Relaxed structures from a DFT study of C on O's site next to interstitial H in SiO2 (P3221)

They can include metastable forms and reference structures, such as a clean host or a free molecule. Learned potentials proposed many of the starting structures, and made any amorphous part.

A periodic cell (CHO95Si48, charge +1), relaxed in HSE06:
145
Lattice="-12.4556 4.3147 0 -2.4911 -12.9442 0 7.4733 4.3147 10.9336" pbc="T T T"
Si -6.168 -10.705 0.009
Si -8.636 -6.367 0.007
Si -3.677 -6.35 0.006
Si -6.164 -2.072 0.006
Si -11.131 -2.047 -0.001
Si -8.641 2.197 0.038
Si -13.653 -6.222 0.137
O -4.728 -10.467 0.702
O -12.179 -6.076 0.71
O -7.223 -6.095 0.723
O -2.241 -6.102 0.692
O -9.713 -1.779 0.71
O -4.73 -1.828 0.698
O -7.227 2.476 0.737
O -12.2 2.566 0.665
O -9.711 -6.842 1.116
O -4.732 -6.812 1.131
O -12.203 -2.52 1.106
O -7.227 -2.518 1.132
O -2.236 -2.519 1.109
O -9.742 1.767 1.127
O -4.726 1.775 1.137
O -2.237 -11.061 1.232
Si -11.114 -6.574 1.843
Si -6.156 -6.557 1.84
Si -1.177 -6.589 1.802
Si -8.652 -2.251 1.83
Si -3.664 -2.265 1.824
Si -11.171 2.059 1.814
Si -3.719 -10.863 1.89
Si -6.146 2.034 1.851
O -1.651 -7.998 2.441
O -11.653 -7.938 2.5
O -6.636 -7.926 2.54
O -9.145 -3.614 2.533
O 0.741 -3.606 2.493
O -4.137 -3.615 2.566
O -6.622 0.675 2.566
O -1.652 0.703 2.585
O -8.528 -1.094 2.948
O -3.538 -1.088 2.919
O 1.425 -1.097 2.923
O -6.019 3.212 2.94
O -3.607 -9.681 2.969
O -1.059 -5.466 2.955
O -10.995 -5.429 2.963
O -6.025 -5.402 2.959
Si -7.58 -8.624 3.645
Si -2.588 -8.606 3.611
Si -0.142 -4.329 3.636
Si -10.095 4.324 3.631
Si -10.065 -4.309 3.658
Si -5.1 -4.295 3.67
Si -7.599 0.008 3.662
Si -2.617 -0.008 3.673
O -8.538 -7.526 4.332
O -3.456 -7.423 4.254
O -8.538 1.13 4.333
O 1.423 1.124 4.314
O -1.09 -3.251 4.365
O -11.019 -3.219 4.36
O -6.049 -3.186 4.358
O -3.558 1.096 4.37
O -1.674 -9.304 4.738
O 0.837 -4.998 4.73
O -9.126 -4.996 4.776
O -4.202 -4.976 4.829
O -6.702 -0.679 4.814
O -1.705 -0.728 4.79
O -9.168 3.641 4.756
O -4.163 3.629 4.771
Si -3.671 -6.366 5.443
Si 1.298 2.271 5.442
Si -8.668 -6.381 5.458
Si 1.292 -6.361 5.454
Si -1.21 -2.094 5.482
Si -6.188 -2.044 5.484
Si -8.675 2.278 5.457
Si -3.689 2.262 5.48
O 2.724 2.524 6.147
O -7.239 -6.147 6.17
O -2.297 -6.085 6.231
O -9.74 -1.787 6.173
O -4.762 -1.773 6.185
O 0.211 -1.833 6.186
O -2.267 2.517 6.187
O -7.252 2.551 6.162
O -4.755 -6.987 6.468
O 0.216 -6.804 6.568
O -2.282 -2.56 6.605
O -7.232 -2.519 6.632
O 2.721 -2.516 6.575
O -4.766 1.808 6.592
O 0.233 1.804 6.555
O -7.247 6.102 6.572
Si -6.154 -6.725 7.205
Si -1.194 -6.563 7.306
Si 1.3 -2.271 7.293
Si -8.684 -2.247 7.286
Si -3.688 -2.217 7.293
Si 3.78 2.049 7.267
Si -6.197 2.064 7.278
Si -1.18 2.055 7.284
O -6.704 0.683 7.945
O -4.192 4.886 7.921
O -1.655 -7.938 8.005
O 3.321 -7.93 8.017
O 0.844 -3.643 8.007
O -4.254 -3.547 8.048
O -1.645 0.684 7.991
O 3.288 0.694 7.979
O -5.907 -5.611 8.359
O -1.051 -5.417 8.433
O 3.918 -5.438 8.44
O -3.541 -1.08 8.415
O 1.43 -1.113 8.407
O -6.083 3.169 8.449
O -1.035 3.204 8.406
O 3.919 3.208 8.386
Si 2.351 -8.642 9.103
Si -5.031 -4.492 9.066
Si -0.096 -4.321 9.127
Si -7.621 0.03 9.086
Si -2.579 0.013 9.117
Si 2.364 -0.003 9.104
Si -5.111 4.274 9.101
Si -0.094 4.297 9.115
H -7.312 -3.461 9.44
O 1.425 -7.544 9.821
C -6.299 -3.321 9.828
O -1.028 -3.211 9.828
O 3.915 -3.211 9.832
O -3.519 1.114 9.815
O 1.422 1.091 9.817
O -6.007 5.425 9.79
O -1.045 5.396 9.823
O 0.834 -5.021 10.246
O -6.623 -0.656 10.188
O -1.661 -0.695 10.234
O 3.316 -0.683 10.217
O -4.157 3.625 10.226
O 0.838 3.614 10.237
O 5.822 3.623 10.2
O -4.136 -5.04 10.264
Si 6.294 2.251 10.916

A periodic cell (CHO95Si48, net moment 1 μB), relaxed in HSE06:
145
Lattice="-12.4556 4.3147 0 -2.4911 -12.9442 0 7.4733 4.3147 10.9336" pbc="T T T"
Si -6.188 -10.687 0.004
Si -8.618 -6.394 0.016
Si -6.187 -2.052 0.001
Si -11.137 -2.044 0.005
Si -8.674 2.271 0.006
H -11.871 -4.879 0.368
O -2.241 -6.136 0.629
O -4.773 -10.422 0.72
O -7.175 -6.119 0.676
C -12.166 -5.88 0.666
O -9.729 -1.781 0.734
O -4.766 -1.804 0.713
O -12.235 2.531 0.71
O -7.257 2.53 0.723
O -2.304 -11.222 1.093
O -4.706 -6.828 1.147
O -12.219 -2.529 1.102
O -7.25 -2.543 1.112
O -2.272 -2.509 1.108
O -9.747 1.787 1.108
O -4.769 1.801 1.116
O -9.611 -6.908 1.178
Si -3.702 -10.91 1.823
Si -6.143 -6.574 1.83
Si -1.202 -6.574 1.781
Si -8.66 -2.269 1.839
Si -3.692 -2.263 1.826
Si -11.167 2.053 1.819
Si -6.183 2.072 1.834
Si -11.047 -6.628 1.876
O -11.619 -8.007 2.493
O -6.634 -7.936 2.536
O -1.681 -7.936 2.492
O -9.159 -3.633 2.537
O -4.161 -3.629 2.537
O 0.801 -3.631 2.51
O -6.66 0.707 2.543
O -1.71 0.685 2.54
O -3.53 -9.752 2.932
O -6.04 -5.413 2.946
O -1.096 -5.403 2.885
O 1.426 -1.121 2.95
O -6.037 3.231 2.946
O -8.506 -1.119 2.957
O -3.57 -1.113 2.95
O -10.872 -5.57 3.089
Si -2.595 -8.639 3.621
Si -0.141 -4.33 3.616
Si -10.074 4.297 3.63
Si -7.581 -8.618 3.653
Si -10.031 -4.346 3.694
Si -5.094 -4.321 3.658
Si -7.58 -0.004 3.659
Si -2.633 -0.013 3.66
O -3.535 -7.542 4.333
O -11.063 -3.284 4.331
O -1.058 -3.229 4.35
O 1.459 1.106 4.323
O -8.504 -7.496 4.35
O -6.022 -3.218 4.376
O -8.527 1.087 4.369
O -3.567 1.086 4.374
O -1.643 -9.319 4.731
O 0.786 -5.064 4.71
O -4.162 -5.029 4.768
O -9.053 -4.941 4.833
O -6.632 -0.692 4.767
O -1.688 -0.711 4.766
O -9.148 3.614 4.76
O -4.169 3.615 4.773
Si 1.282 -6.418 5.423
Si 1.32 2.259 5.442
Si -8.625 -6.353 5.485
Si -3.665 -6.395 5.459
Si -6.158 -2.053 5.484
Si -1.188 -2.071 5.466
Si -3.692 2.249 5.484
Si -8.66 2.257 5.47
O -9.721 -1.856 6.062
O -7.197 -6.133 6.188
O -2.237 -6.131 6.156
O -4.736 -1.79 6.193
O 0.237 -1.799 6.166
O -7.238 2.536 6.173
O -2.269 2.497 6.195
O 2.735 2.512 6.164
O -4.715 -6.878 6.584
O 0.25 -6.846 6.584
O -7.232 -2.494 6.604
O -2.248 -2.538 6.589
O 2.73 -2.514 6.589
O -4.76 1.792 6.603
O 0.238 1.808 6.552
O -7.222 6.124 6.582
Si -8.692 -2.243 7.238
Si -6.133 -6.606 7.297
Si -1.175 -6.577 7.285
Si -3.663 -2.255 7.303
Si 1.306 -2.247 7.288
Si -6.186 2.064 7.299
Si -1.17 2.061 7.291
Si 3.806 2.064 7.283
O -1.654 -7.931 8.01
O 3.3 -7.898 7.999
O -4.156 -3.608 8.02
O 0.829 -3.612 7.993
O -6.694 0.707 8.001
O -1.61 0.695 8.029
O 3.326 0.704 8.003
O -4.146 4.981 8
O 3.788 -5.326 8.276
O -5.994 -5.452 8.409
O -1.048 -5.406 8.385
O -3.507 -1.086 8.405
O 1.437 -1.081 8.395
O -6.045 3.216 8.419
O -1.04 3.227 8.398
O 3.929 3.231 8.388
Si -7.719 0.03 9.049
Si 2.37 -8.614 9.105
Si -5.104 -4.316 9.116
Si -0.11 -4.312 9.1
Si -2.562 -0.001 9.127
Si 2.367 0.024 9.108
Si -5.098 4.314 9.117
Si -0.115 4.331 9.119
O 3.828 -3.154 9.749
O 1.422 -7.532 9.826
O -6.099 -3.238 9.776
O -1.046 -3.207 9.802
O -3.505 1.108 9.828
O 1.42 1.136 9.788
O -6.031 5.422 9.817
O -1.056 5.444 9.806
O 0.812 -5.01 10.223
O -6.892 -0.747 10.179
O -4.16 3.626 10.235
O 5.798 3.626 10.212
O -4.176 -4.982 10.256
O -1.674 -0.712 10.273
O 3.275 -0.653 10.259
O 0.794 3.638 10.257
Si -6.275 -2.065 10.879
Si 3.773 -2.038 10.913
Si 6.276 2.267 10.929

A periodic cell (CHO95Si48, charge -1), relaxed in HSE06:
145
Lattice="-12.4556 4.3147 0 -2.4911 -12.9442 0 7.4733 4.3147 10.9336" pbc="T T T"
Si -6.19 -10.685 0.014
Si -11.129 -2.042 0.001
Si -6.187 -2.047 0.006
Si -8.678 2.291 0.001
Si -8.641 -6.405 0.056
H -11.953 -4.851 0.462
O -7.141 -6.141 0.623
O -2.23 -6.132 0.618
C -12.108 -5.916 0.588
O -4.791 -10.413 0.744
O -9.717 -1.778 0.725
O -4.765 -1.796 0.719
O -12.234 2.522 0.717
O -7.259 2.543 0.721
O -2.321 -11.274 1.051
O -12.206 -2.492 1.112
O -7.244 -2.539 1.121
O -2.272 -2.507 1.107
O -9.742 1.785 1.104
O -4.783 1.79 1.113
O -4.687 -6.836 1.154
O -9.529 -6.88 1.298
Si -3.675 -10.925 1.801
Si -11.086 -6.594 1.809
Si -6.141 -6.58 1.805
Si -1.195 -6.561 1.779
Si -8.663 -2.275 1.84
Si -3.69 -2.261 1.828
Si -11.155 2.063 1.822
Si -6.191 2.079 1.834
O -11.583 -8.015 2.478
O -6.631 -7.933 2.532
O -1.682 -7.899 2.513
O -9.159 -3.634 2.538
O -4.158 -3.63 2.535
O 0.821 -3.626 2.516
O -6.678 0.715 2.539
O -1.717 0.686 2.544
O -3.499 -9.767 2.918
O -6.046 -5.41 2.916
O -1.101 -5.374 2.87
O -8.515 -1.118 2.954
O -3.571 -1.115 2.954
O 1.439 -1.116 2.951
O -6.027 3.227 2.954
O -10.861 -5.599 3.111
Si -2.582 -8.65 3.614
Si -5.098 -4.332 3.644
Si -0.133 -4.322 3.61
Si -10.042 4.314 3.604
Si -7.574 -8.613 3.651
Si -10.037 -4.372 3.683
Si -7.587 -0.006 3.656
Si -2.635 -0.009 3.661
O -3.542 -7.574 4.342
O -11.05 -3.289 4.333
O -1.045 -3.216 4.342
O 1.476 1.1 4.326
O -8.487 -7.502 4.373
O -6.024 -3.232 4.368
O -8.529 1.078 4.382
O -3.577 1.083 4.377
O -1.631 -9.319 4.734
O -4.169 -5.055 4.747
O 0.782 -5.07 4.704
O -6.63 -0.702 4.749
O -9.037 -4.928 4.833
O -1.704 -0.711 4.777
O -9.144 3.611 4.755
O -4.151 3.616 4.763
Si 1.286 -6.423 5.417
Si 1.326 2.254 5.436
Si -3.67 -6.416 5.452
Si -8.618 -6.341 5.485
Si -6.162 -2.063 5.474
Si -1.204 -2.075 5.471
Si -3.696 2.248 5.485
Si -8.676 2.257 5.474
O -2.243 -6.141 6.15
O -9.726 -1.845 6.069
O -7.192 -6.119 6.193
O -4.742 -1.797 6.177
O 0.208 -1.792 6.189
O -7.265 2.528 6.202
O -2.278 2.476 6.211
O 2.73 2.509 6.181
O 0.234 1.807 6.543
O -4.719 -6.888 6.58
O 0.247 -6.843 6.578
O -2.272 -2.578 6.567
O -7.242 -2.499 6.587
O 2.698 -2.52 6.577
O -4.779 1.802 6.591
O -7.216 6.14 6.586
Si -8.691 -2.238 7.24
Si -6.13 -6.599 7.302
Si -1.176 -6.572 7.28
Si -3.674 -2.253 7.301
Si 1.289 -2.238 7.299
Si -6.195 2.055 7.313
Si -1.166 2.053 7.302
Si 3.811 2.071 7.289
O -1.642 -7.923 8.018
O 3.293 -7.895 7.993
O -4.184 -3.584 8.036
O 0.807 -3.587 8.028
O -6.68 0.696 8.017
O 3.348 0.71 8.02
O -4.155 4.983 7.992
O -1.58 0.704 8.072
O 3.797 -5.32 8.271
O -3.482 -1.045 8.338
O -5.978 -5.459 8.413
O -1.053 -5.397 8.374
O 1.446 -1.06 8.387
O -6.044 3.212 8.427
O -1.033 3.245 8.384
O 3.927 3.239 8.394
Si 2.375 -8.609 9.108
Si -5.14 -4.281 9.141
Si -0.136 -4.303 9.122
Si -7.697 0.008 9.076
Si -2.561 -0.011 9.149
Si 2.378 0.029 9.115
Si -5.093 4.313 9.117
Si -0.113 4.341 9.119
O 3.836 -3.154 9.74
O 1.429 -7.53 9.835
O -6.197 -3.267 9.769
O -1.091 -3.232 9.839
O -3.495 1.126 9.816
O 1.432 1.144 9.793
O -6.028 5.419 9.82
O -1.048 5.456 9.807
O 0.796 -5.016 10.228
O -6.903 -0.762 10.209
O -4.146 3.634 10.23
O 5.798 3.62 10.211
O -4.191 -4.975 10.254
O -1.657 -0.723 10.275
O 3.274 -0.659 10.266
O 0.791 3.64 10.259
Si -6.185 -2.065 10.912
Si 3.783 -2.049 10.91
Si 6.281 2.267 10.931

A periodic cell (CHO95Si48, charge +1), relaxed in DD-r2SCAN (41.7% exact exchange):
145
Lattice="-12.2604 4.2471 0 -2.4521 -12.7414 0 7.3562 4.2471 10.7833" pbc="T T T"
Si -6.06 -10.512 0.007
Si -8.491 -6.246 0.004
Si -3.613 -6.227 0.004
Si -6.056 -2.015 0.001
Si -8.491 2.184 0.032
Si -13.425 -6.08 0.145
O -4.605 -10.296 0.647
O -2.164 -6.011 0.643
O -4.611 -1.796 0.647
O -11.968 2.527 0.618
O -11.947 -5.963 0.675
O -7.066 -6 0.674
O -9.518 -1.758 0.661
O -7.066 2.434 0.687
O -9.517 -6.739 1.134
O -11.971 -2.488 1.129
O -7.068 -2.482 1.149
O -2.16 -2.486 1.124
O -9.545 1.736 1.142
O -2.159 -10.884 1.248
O -4.615 -6.712 1.15
O -4.602 1.749 1.161
Si -10.93 -6.491 1.82
Si -6.05 -6.482 1.814
Si -1.15 -6.509 1.777
Si -3.598 -2.254 1.796
Si -8.505 -2.243 1.802
Si -10.986 2.003 1.783
Si -6.036 1.975 1.826
Si -3.649 -10.713 1.855
O -11.498 -7.852 2.425
O -1.651 -7.911 2.379
O 0.712 -3.594 2.417
O -6.56 -7.849 2.464
O -9.02 -3.606 2.46
O -4.103 -3.602 2.491
O -6.54 0.616 2.492
O -1.651 0.65 2.498
O -1.071 -5.416 2.944
O -8.422 -1.122 2.943
O -3.508 -1.116 2.917
O 1.374 -1.12 2.915
O -5.955 3.116 2.942
O -3.581 -9.569 2.961
O -10.843 -5.387 2.967
O -5.959 -5.364 2.957
Si -7.492 -8.492 3.595
Si -2.58 -8.474 3.562
Si -0.167 -4.26 3.58
Si -9.927 -4.244 3.611
Si -5.048 -4.234 3.621
Si -7.506 0.001 3.61
Si -2.601 -0.006 3.615
Si -9.966 4.254 3.578
O -8.434 -7.369 4.233
O -3.44 -7.277 4.161
O -8.427 1.145 4.236
O 1.372 1.141 4.218
O -1.096 -3.153 4.259
O -10.863 -3.127 4.263
O -5.983 -3.109 4.272
O -3.525 1.122 4.264
O -1.675 -9.121 4.709
O 0.795 -4.879 4.7
O -9.047 3.621 4.721
O -4.123 3.615 4.744
O -8.998 -4.876 4.751
O -4.152 -4.864 4.793
O -1.693 -0.667 4.754
O -6.619 -0.637 4.782
Si -8.516 -6.262 5.384
Si -3.594 -6.246 5.366
Si 1.29 -6.235 5.379
Si -6.077 -1.995 5.413
Si -1.171 -2.031 5.399
Si -3.619 2.248 5.401
Si -8.524 2.262 5.379
Si 1.287 2.254 5.367
O -7.073 -6.062 6.045
O -9.532 -1.745 6.046
O -7.089 2.514 6.035
O 2.726 2.482 6.022
O -2.194 -5.991 6.087
O 0.264 -1.797 6.053
O -4.636 -1.746 6.061
O -2.186 2.479 6.062
O -4.618 -6.87 6.43
O 0.275 -6.701 6.524
O -2.189 -2.511 6.545
O 2.73 -2.479 6.522
O -4.645 1.769 6.533
O 0.274 1.768 6.504
O -7.086 6.005 6.52
O -7.068 -2.48 6.589
Si -6.039 -6.645 7.109
Si -1.156 -6.486 7.201
Si 1.295 -2.258 7.189
Si -8.535 -2.229 7.185
Si -3.611 -2.213 7.189
Si -6.086 2.008 7.173
Si -1.152 1.996 7.182
Si 3.732 1.991 7.165
O -1.653 -7.857 7.849
O -6.624 0.634 7.798
O -1.654 0.627 7.839
O 3.215 0.637 7.83
O -4.139 4.764 7.781
O 3.237 -7.842 7.864
O -4.189 -3.555 7.876
O 0.804 -3.627 7.852
O -5.849 -5.562 8.286
O -1.063 -5.374 8.35
O -3.516 -1.117 8.343
O 1.383 -1.138 8.329
O -1.045 3.108 8.328
O 3.826 3.116 8.305
O 3.839 -5.394 8.367
O -6.008 3.081 8.36
Si -4.967 -4.428 8.932
Si 2.281 -8.507 8.973
Si -0.124 -4.253 8.996
Si -7.53 0.037 8.962
Si -2.573 0.006 8.99
Si 2.299 -0.002 8.978
Si -5.054 4.205 8.974
Si -0.119 4.229 8.984
H -7.248 -3.404 9.347
O 1.373 -7.387 9.65
O 3.816 -3.111 9.648
O -3.499 1.13 9.641
O 1.372 1.118 9.637
O -5.938 5.374 9.614
O -1.053 5.352 9.644
C -6.229 -3.243 9.683
O -1.041 -3.121 9.65
O 0.796 -4.9 10.137
O -6.544 -0.581 10.092
O -1.659 -0.642 10.13
O 3.235 -0.624 10.12
O -4.117 3.605 10.122
O 0.802 3.602 10.131
O 5.707 3.604 10.089
O -4.091 -4.923 10.151
Si -3.592 2.248 10.782
Si 6.204 2.234 10.761

A periodic cell (CHO95Si48, net moment 1 μB), relaxed in DD-r2SCAN (41.7% exact exchange):
145
Lattice="-12.2604 4.2471 0 -2.4521 -12.7414 0 7.3562 4.2471 10.7833" pbc="T T T"
Si -6.081 -10.496 0.004
Si -8.47 -6.27 0.017
Si -10.948 -1.985 0.001
Si -6.075 -1.996 0.001
Si -8.525 2.26 0.003
H -11.631 -4.787 0.359
O -7.016 -6.022 0.631
O -2.164 -6.034 0.584
C -11.932 -5.783 0.638
O -4.653 -10.256 0.672
O -4.641 -1.77 0.666
O -9.528 -1.748 0.685
O -11.994 2.496 0.661
O -7.094 2.497 0.671
O -2.224 -11.052 1.113
O -11.984 -2.484 1.117
O -7.087 -2.502 1.135
O -2.186 -2.471 1.132
O -9.545 1.759 1.129
O -4.648 1.767 1.14
O -9.41 -6.799 1.2
O -4.588 -6.721 1.166
Si -3.634 -10.762 1.797
Si -6.035 -6.494 1.806
Si -1.171 -6.491 1.754
Si -8.512 -2.255 1.813
Si -3.62 -2.25 1.801
Si -10.976 2.002 1.793
Si -6.076 2.018 1.807
Si -10.854 -6.548 1.86
O -11.441 -7.922 2.436
O -1.676 -7.852 2.418
O 0.767 -3.611 2.438
O -6.55 -7.853 2.467
O -9.039 -3.618 2.462
O -4.119 -3.616 2.463
O -1.712 0.632 2.467
O -6.585 0.656 2.467
O -3.499 -9.638 2.929
O -5.972 -5.367 2.942
O -1.103 -5.357 2.881
O 1.383 -1.137 2.943
O -5.969 3.142 2.942
O -8.401 -1.142 2.955
O -3.54 -1.139 2.951
O -10.726 -5.518 3.086
Si -7.489 -8.483 3.603
Si -2.581 -8.501 3.57
Si -9.899 -4.277 3.643
Si -5.041 -4.252 3.607
Si -0.165 -4.259 3.566
Si -7.492 -0.002 3.608
Si -2.621 -0.013 3.612
Si -9.938 4.232 3.584
O -3.506 -7.382 4.235
O -10.91 -3.193 4.239
O 1.415 1.133 4.224
O -8.396 -7.34 4.258
O -5.954 -3.125 4.277
O -1.069 -3.135 4.251
O -8.424 1.112 4.27
O -3.542 1.107 4.279
O -1.638 -9.127 4.702
O -4.119 -4.907 4.74
O 0.753 -4.94 4.684
O -1.682 -0.655 4.739
O -6.553 -0.635 4.739
O -9.032 3.6 4.742
O -4.127 3.598 4.746
O -8.93 -4.823 4.796
Si -3.594 -6.271 5.384
Si 1.276 -6.291 5.35
Si -8.474 -6.229 5.409
Si -6.05 -1.995 5.408
Si -1.156 -2.015 5.391
Si -8.513 2.243 5.399
Si -3.624 2.235 5.412
Si 1.315 2.251 5.366
O -9.523 -1.819 5.947
O -2.154 -6.031 6.031
O 0.282 -1.771 6.042
O 2.743 2.48 6.042
O -7.033 -6.03 6.06
O -4.617 -1.756 6.071
O -7.078 2.494 6.051
O -2.186 2.459 6.07
O -4.592 -6.769 6.532
O 0.294 -6.737 6.532
O -7.077 -2.454 6.549
O -2.166 -2.498 6.534
O 2.736 -2.481 6.543
O 0.285 1.781 6.499
O -7.059 6.032 6.532
O -4.639 1.761 6.555
Si -8.544 -2.233 7.14
Si -6.024 -6.524 7.194
Si -1.145 -6.496 7.184
Si -3.594 -2.241 7.202
Si 1.298 -2.235 7.19
Si -6.078 2.007 7.202
Si -1.137 2.006 7.189
Si 3.76 2.009 7.184
O 3.224 -7.826 7.846
O 0.789 -3.597 7.848
O -4.109 4.863 7.846
O -1.652 -7.85 7.859
O -4.116 -3.595 7.868
O -1.604 0.639 7.877
O 3.251 0.65 7.852
O -6.615 0.654 7.857
O 3.703 -5.294 8.211
O -5.93 -5.407 8.332
O -1.062 -5.362 8.31
O -3.476 -1.111 8.331
O 1.386 -1.102 8.317
O -5.979 3.127 8.341
O -1.051 3.135 8.321
O 3.839 3.136 8.318
Si -7.627 0.028 8.931
Si 2.304 -8.48 8.98
Si -5.054 -4.248 8.989
Si -0.14 -4.244 8.978
Si -2.544 0 9.001
Si 2.304 0.024 8.982
Si -5.046 4.249 8.988
Si -0.139 4.263 8.992
O 1.372 -7.369 9.648
O -6.03 -3.144 9.602
O -1.06 -3.116 9.633
O 3.74 -3.067 9.585
O 1.375 1.158 9.619
O -5.962 5.381 9.643
O -1.063 5.399 9.633
O -3.469 1.132 9.653
O -4.136 -4.863 10.148
O 0.771 -4.887 10.125
O -6.805 -0.689 10.089
O -4.114 3.615 10.126
O 5.683 3.616 10.114
O -1.665 -0.658 10.169
O 3.204 -0.603 10.151
O 0.762 3.623 10.15
Si -6.167 -2.01 10.732
Si 3.726 -1.983 10.763
Si 6.192 2.257 10.78

A periodic cell (CHO95Si48, charge -1), relaxed in DD-r2SCAN (41.7% exact exchange):
145
Lattice="-12.2604 4.2471 0 -2.4521 -12.7414 0 7.3562 4.2471 10.7833" pbc="T T T"
Si -6.08 -10.497 0.014
Si -6.072 -1.991 0.005
Si -1.157 -1.991 0
Si -8.495 -6.28 0.057
H -11.694 -4.769 0.424
C -11.863 -5.826 0.547
O -6.99 -6.047 0.584
O -2.155 -6.026 0.577
O -4.664 -10.254 0.692
O -4.638 -1.763 0.67
O -9.516 -1.744 0.679
O -11.99 2.488 0.669
O -7.095 2.51 0.667
O -2.23 -11.099 1.086
O -7.081 -2.497 1.14
O -2.184 -2.472 1.133
O -11.972 -2.448 1.126
O -9.536 1.752 1.126
O -4.658 1.757 1.137
O -4.572 -6.728 1.168
O -9.334 -6.766 1.315
Si -3.605 -10.778 1.781
Si -10.891 -6.51 1.791
Si -6.034 -6.503 1.78
Si -1.164 -6.481 1.751
Si -8.513 -2.261 1.813
Si -3.617 -2.25 1.803
Si -10.961 2.01 1.797
Si -6.082 2.025 1.805
O -11.407 -7.926 2.42
O -1.683 -7.819 2.434
O -11.472 0.639 2.443
O -6.542 -7.856 2.462
O -9.036 -3.619 2.461
O -4.116 -3.618 2.459
O -1.715 0.631 2.473
O -6.6 0.663 2.462
O -3.474 -9.653 2.921
O -5.977 -5.369 2.913
O -1.104 -5.335 2.871
O 1.405 -1.134 2.945
O -5.96 3.138 2.948
O -8.406 -1.143 2.953
O -3.539 -1.143 2.955
O -10.715 -5.544 3.106
Si -7.481 -8.48 3.601
Si -2.57 -8.511 3.565
Si -9.904 -4.302 3.631
Si -5.046 -4.265 3.592
Si -0.154 -4.254 3.56
Si -7.497 -0.004 3.605
Si -2.622 -0.012 3.614
Si -9.902 4.249 3.559
O -3.513 -7.412 4.249
O -10.896 -3.196 4.239
O -1.055 -3.125 4.24
O 1.435 1.126 4.228
O -8.375 -7.347 4.279
O -5.96 -3.14 4.263
O -8.426 1.103 4.281
O -3.55 1.101 4.283
O -1.624 -9.127 4.701
O -4.126 -4.93 4.722
O 0.755 -4.944 4.681
O -6.549 -0.645 4.722
O -9.019 3.599 4.736
O -4.11 3.595 4.737
O -8.914 -4.812 4.793
O -1.698 -0.659 4.752
Si 1.284 -6.296 5.345
Si -3.597 -6.287 5.38
Si -8.465 -6.217 5.408
Si -6.053 -2.008 5.394
Si -1.17 -2.023 5.394
Si -8.524 2.242 5.403
Si -3.624 2.232 5.413
Si 1.326 2.247 5.36
O -2.157 -6.036 6.026
O -9.524 -1.81 5.956
O -4.617 -1.774 6.045
O -7.024 -6.014 6.062
O 0.257 -1.768 6.061
O -2.188 2.44 6.08
O -7.096 2.478 6.077
O 2.745 2.482 6.056
O -4.591 -6.772 6.536
O 0.294 -6.733 6.526
O -7.081 -2.461 6.532
O -2.185 -2.545 6.514
O 2.708 -2.485 6.531
O -4.649 1.768 6.549
O 0.288 1.784 6.492
O -7.049 6.048 6.536
Si -8.538 -2.23 7.144
Si -6.021 -6.512 7.202
Si -1.142 -6.49 7.179
Si -3.603 -2.242 7.196
Si 1.283 -2.228 7.2
Si -6.081 1.996 7.217
Si -1.129 2 7.198
Si 3.769 2.017 7.188
O 3.222 -7.824 7.843
O -4.115 4.869 7.839
O -1.638 -7.844 7.862
O -4.147 -3.568 7.887
O 0.769 -3.574 7.882
O -6.595 0.641 7.879
O -1.57 0.648 7.916
O 3.272 0.655 7.864
O 3.718 -5.291 8.21
O -5.925 -5.405 8.338
O -1.063 -5.357 8.304
O -3.451 -1.063 8.252
O 1.394 -1.082 8.31
O -5.975 3.126 8.348
O 3.842 3.142 8.324
O -1.042 3.153 8.309
Si 2.313 -8.475 8.985
Si -5.093 -4.211 9.016
Si -0.163 -4.237 9.002
Si -7.599 0.004 8.963
Si -2.54 -0.01 9.02
Si 2.316 0.028 8.987
Si -5.039 4.25 8.988
Si -0.133 4.273 8.991
O -6.129 -3.168 9.603
O 3.754 -3.069 9.578
O -3.455 1.15 9.642
O 1.391 1.165 9.622
O -5.957 5.379 9.648
O -1.052 5.409 9.633
O 1.379 -7.368 9.656
O -1.104 -3.143 9.675
O -4.157 -4.861 10.147
O 0.761 -4.894 10.131
O -6.811 -0.702 10.127
O -4.098 3.623 10.119
O 0.765 3.626 10.15
O 5.684 3.61 10.117
O -1.637 -0.666 10.165
O 3.207 -0.609 10.153
Si -6.074 -2.009 10.77
Si 3.736 -1.993 10.76
Si -3.583 2.263 10.78
Si -1.171 6.525 10.782
